Relaxed surfaces of RhBi4 (Fddd)

Miller indices refer to the conventional cell with roughly a = 6.8 Å, b = 17.0 Å, c = 31.8 Å. A slab's termination, or an adsorbate's site, needn't be the most stable one. Unless it was free, the lattice is the bulk crystal's, which may come from another functional.

A (111) slab (48 Bi and 12 Rh atoms), relaxed in r2SCAN+rVV10 with the first 23 atoms held:
60
Lattice="9.0612 0 0 1.3931 16.0575 0 0 0 27.602" pbc="T T F"
Bi 9.005 5.44 11.7
Bi 8.226 10.147 11.708
Bi 6.514 13.489 11.657
Bi 9.819 13.459 11.749
Bi 4.586 5.428 11.762
Bi 3.644 15.324 12.141
Bi 6.781 0.059 12.306
Bi 0.59 1.934 12.593
Bi 3.896 1.926 12.689
Bi 1.08 7.857 13.418
Bi 5.366 9.748 13.63
Rh 3.834 7.363 13.801
Bi 2.302 4.979 13.972
Bi 6.588 6.87 14.184
Bi 3.773 12.801 14.913
Bi 7.078 12.793 15.009
Bi 9.948 14.668 15.296
Bi 5.418 15.461 15.461
Bi 3.082 9.299 15.84
Bi 1.155 1.238 15.945
Bi 6.91 1.268 15.853
Bi 8.503 4.58 15.894
Bi 7.724 9.287 15.902
Bi 8.078 10.928 7.303
Bi 9.072 8.044 7.885
Bi 6.62 14.137 8.528
Bi 9.813 14.129 8.583
Bi 3.658 15.958 8.913
Bi 6.796 0.748 9.1
Bi 1.424 10.508 9.297
Bi 5.923 10.633 9.432
Bi 3.862 2.538 9.496
Bi 0.652 2.589 9.462
Bi 2.313 5.986 9.533
Rh 8.243 12.203 9.829
Bi 6.959 7.709 10.024
Rh 5.907 16.038 10.605
Rh 10.445 16.054 10.602
Rh 9.754 8.054 10.668
Bi 3.43 8.383 11.181
Rh 2.271 3.834 11.399
Rh 5.402 10.896 16.198
Bi 4.268 6.31 16.403
Rh 6.987 6.747 16.946
Rh 3.156 14.724 16.988
Rh 7.681 14.707 16.993
Bi 0.75 7.077 17.421
Rh 8.531 2.482 17.777
Bi 1.903 3.936 18.092
Bi 5.317 8.754 18.056
Bi 3.809 12.184 18.108
Bi 7.011 12.135 18.152
Bi 6.343 4.243 18.315
Bi 9.939 13.969 18.504
Bi 5.406 14.825 18.684
Bi 6.927 0.581 19
Bi 1.08 0.586 19.09
Rh 1.057 5.832 19.712
Bi 7.64 6.762 19.735
Bi 8.715 3.684 20.353

A (111) slab (48 Bi and 12 Rh atoms), relaxed in r2SCAN+rVV10 with the first 22 atoms held:
60
Lattice="9.0612 0 0 1.3931 16.0575 0 0 0 26.5315" pbc="T T F"
Bi 6.781 0.059 11.023
Bi 0.59 1.934 11.311
Bi 3.896 1.926 11.407
Bi 1.08 7.857 12.135
Bi 5.366 9.748 12.347
Rh 3.834 7.363 12.518
Bi 2.302 4.979 12.689
Bi 6.588 6.87 12.902
Bi 3.773 12.801 13.63
Bi 7.078 12.793 13.726
Bi 9.948 14.668 14.013
Bi 5.418 15.461 14.178
Bi 6.91 1.268 14.571
Bi 8.503 4.58 14.611
Bi 3.082 9.299 14.558
Bi 7.724 9.287 14.62
Bi 1.155 1.238 14.662
Rh 5.403 10.879 14.918
Bi 4.217 6.399 15.17
Rh 6.972 6.698 15.718
Rh 3.137 14.727 15.718
Rh 7.668 14.727 15.718
Bi 7.099 10.373 6.852
Bi 6.588 14.042 7.262
Bi 9.793 14.04 7.329
Bi 9.939 10.177 7.673
Bi 3.658 15.936 7.661
Bi 6.776 0.655 7.767
Bi 3.867 2.533 8.236
Bi 0.681 2.565 8.163
Bi 2.185 6.032 8.22
Rh 8.157 12.227 8.603
Bi 7.014 7.974 8.755
Rh 9.044 0.024 9.328
Rh 5.896 16.043 9.358
Rh 9.714 7.974 9.476
Bi 3.353 8.48 9.89
Rh 2.277 3.844 10.111
Bi 9.008 5.451 10.376
Bi 4.524 5.591 10.357
Bi 8.224 10.153 10.449
Bi 6.493 13.45 10.371
Bi 9.812 13.473 10.436
Bi 3.622 15.319 10.881
Bi 0.74 7.058 16.108
Rh 8.535 2.488 16.498
Bi 1.921 3.972 16.681
Bi 5.342 8.748 16.833
Bi 3.805 12.184 16.822
Bi 7.014 12.14 16.877
Bi 6.304 4.244 17.038
Bi 9.925 13.976 17.233
Bi 5.402 14.818 17.406
Bi 6.944 0.58 17.74
Bi 1.098 0.6 17.799
Rh 1.279 5.923 18.434
Bi 7.709 6.685 18.508
Bi 8.75 3.767 19.043
Bi 3.113 7.758 19.15
Bi 3.665 4.971 19.475

A (110) slab (96 Bi and 24 Rh atoms), relaxed in r2SCAN+rVV10:
120
Lattice="9.0612 0 0 0 31.4427 0 0 0 28.839" pbc="T T F"
Bi 6.723 25.976 7.167
Bi 2.077 5.709 7.464
Bi 5.283 29.247 7.887
Bi 6.882 0.54 8.028
Bi 0.775 2.326 7.978
Bi 3.961 2.339 8.044
Bi 8.488 29.268 7.958
Bi 2.36 31.055 8.01
Rh 5.306 23.971 8.151
Bi 7.789 23.067 8.331
Bi 2.964 8.428 8.68
Bi 0.011 25.792 9.303
Bi 4.52 5.769 9.432
Bi 4.434 26.105 9.417
Rh 6.876 27.602 9.493
Rh 4.612 0.042 9.639
Rh 0.084 0.069 9.639
Bi 9.029 5.443 9.638
Rh 2.368 3.945 9.667
Bi 0.959 21.349 10.381
Bi 5.433 9.932 10.568
Bi 5.561 23.092 10.612
Bi 0.929 8.153 10.893
Bi 5.273 16.073 11.049
Bi 2.355 17.897 11.02
Bi 8.221 17.981 11.01
Bi 3.671 13.306 11.093
Bi 6.876 13.376 11.102
Bi 0.74 15.202 11.072
Rh 8.4 23.57 11.085
Bi 5.199 29.137 11.115
Bi 0.669 2.341 11.206
Bi 8.522 29.126 11.152
Bi 6.875 0.383 11.324
Bi 3.987 2.329 11.259
Bi 2.34 31.053 11.307
Rh 3.759 7.766 11.368
Bi 2.062 24.068 11.545
Bi 6.823 25.836 11.682
Bi 6.475 7.262 11.807
Bi 2.321 5.487 12.008
Rh 0.826 19.603 12.629
Bi 3.162 21.23 12.646
Bi 7.642 21.289 12.587
Rh 2.995 15.643 12.681
Rh 7.526 15.698 12.679
Bi 3.026 10.1 12.806
Rh 5.317 11.736 12.764
Bi 7.638 10.093 12.88
Bi 4.048 25.873 13.722
Bi 8.798 24.012 13.835
Bi 8.54 5.542 13.911
Bi 4.164 7.409 14.138
Bi 2.435 17.992 14.249
Bi 8.152 18.019 14.19
Bi 3.628 13.392 14.292
Bi 6.966 13.389 14.311
Bi 5.267 16.104 14.343
Rh 2.492 23.533 14.297
Bi 0.73 15.302 14.362
Bi 4.145 0.382 14.496
Rh 6.921 7.811 14.542
Bi 2.447 29.111 14.528
Bi 5.784 29.113 14.547
Bi 8.683 31.024 14.477
Bi 1.26 2.297 14.649
Bi 6.978 2.27 14.59
Bi 5.249 23.131 14.701
Bi 0.872 21.263 14.929
Bi 0.614 8.291 15.004
Bi 5.365 10.152 15.117
Bi 1.774 25.815 15.96
Bi 6.386 25.821 16.033
Rh 4.095 27.458 16.075
Rh 8.587 3.882 16.21
Bi 6.251 5.509 16.193
Rh 1.887 31.419 16.161
Rh 6.417 31.365 16.158
Bi 1.77 5.568 16.252
Bi 7.092 21.208 16.832
Bi 2.937 22.983 17.032
Bi 2.589 10.114 17.157
Bi 7.351 8.346 17.294
Bi 7.073 15.331 17.532
Bi 2.538 16.104 17.515
Rh 5.654 23.488 17.471
Bi 5.426 18.05 17.58
Bi 8.744 18.062 17.633
Bi 0.89 13.404 17.687
Bi 4.214 13.415 17.724
Bi 5.741 29.027 17.746
Bi 2.537 29.097 17.737
Bi 4.14 0.351 17.79
Bi 7.058 2.176 17.819
Bi 1.191 2.259 17.829
Rh 1.012 7.849 17.754
Bi 8.673 30.924 17.767
Bi 8.483 23.874 17.946
Bi 3.851 7.37 18.227
Bi 3.979 25.654 18.271
Bi 8.453 5.628 18.458
Rh 0.268 15.791 19.2
Rh 4.8 15.763 19.2
Rh 7.045 19.667 19.172
Bi 0.384 21.164 19.201
Rh 2.536 11.881 19.346
Bi 4.978 10.384 19.422
Bi 4.892 21.49 19.407
Bi 0.341 10.07 19.536
Bi 6.449 24.149 20.159
Bi 1.624 7.345 20.508
Rh 4.107 8.249 20.688
Bi 7.052 15.333 20.829
Bi 2.531 16.261 20.811
Bi 5.452 18.061 20.795
Bi 0.925 13.546 20.881
Bi 8.638 18.047 20.861
Bi 4.129 13.526 20.952
Bi 7.336 21.431 21.375
Bi 2.69 10.255 21.672

A (113) slab (48 Bi and 12 Rh atoms), relaxed in r2SCAN+rVV10 with the first 29 atoms held:
60
Lattice="9.0612 0 0 4.1793 18.5284 0 0 0 28.1778" pbc="T T F"
Rh 5.051 6.794 11.935
Bi 9.79 10.902 12.01
Bi 3.376 4.586 12.393
Bi 8.654 13.836 12.437
Bi 6.682 4.545 12.48
Bi 4.235 13.802 12.491
Rh 3.483 10.994 12.628
Bi 2.73 8.185 12.765
Bi 7.373 8.152 12.819
Bi 9.345 17.442 12.776
Bi 12.651 17.401 12.863
Bi 6.237 11.086 13.246
Rh 10.975 15.194 13.321
Bi 2.28 0.534 13.781
Bi 6.811 1.221 14.209
Bi 11.012 12.599 14.399
Bi 5.089 6.968 14.738
Bi 9.696 2.835 15.222
Bi 3.866 9.859 15.212
Bi 3.941 2.775 15.297
Rh 0 0 15.401
Rh 4.531 0 15.401
Rh 6.62 9.264 15.401
Bi 9.3 15.754 15.506
Bi 9.374 8.669 15.591
Bi 3.544 15.693 15.581
Bi 8.152 11.561 16.064
Bi 2.228 5.929 16.404
Bi 6.43 17.308 16.593
Bi 2.126 2.453 7.275
Bi 7.871 2.469 7.256
Rh 0.464 0.499 7.898
Bi 5.007 3.916 8.274
Bi 9.517 4.691 8.73
Bi 6.61 6.22 9.695
Bi 3.411 6.288 9.687
Bi 7.771 0.626 9.843
Bi 2.151 0.646 9.907
Rh 2.73 3.506 9.903
Rh 7.235 3.458 9.938
Bi 2.828 12.015 10.112
Bi 10.861 14.88 10.571
Bi 5.089 9.417 10.887
Bi 4.973 2.216 11.061
Bi 9.527 2.802 11.466
Bi 10.967 18.004 17.024
Rh 2.248 3.315 17.453
Bi 6.938 7.413 17.532
Bi 5.973 10.442 17.899
Bi 0.632 1.108 17.956
Bi 3.868 1.083 18.023
Rh 9.664 7.544 18.078
Bi 10.258 10.361 18.143
Bi 4.652 4.62 18.238
Bi 9.094 4.773 18.52
Bi 3.425 7.875 18.612
Bi 8.08 9.175 19.848
Bi 2.437 3.655 20.256
Rh 3.834 5.922 20.374
Bi 10.382 6.74 20.698
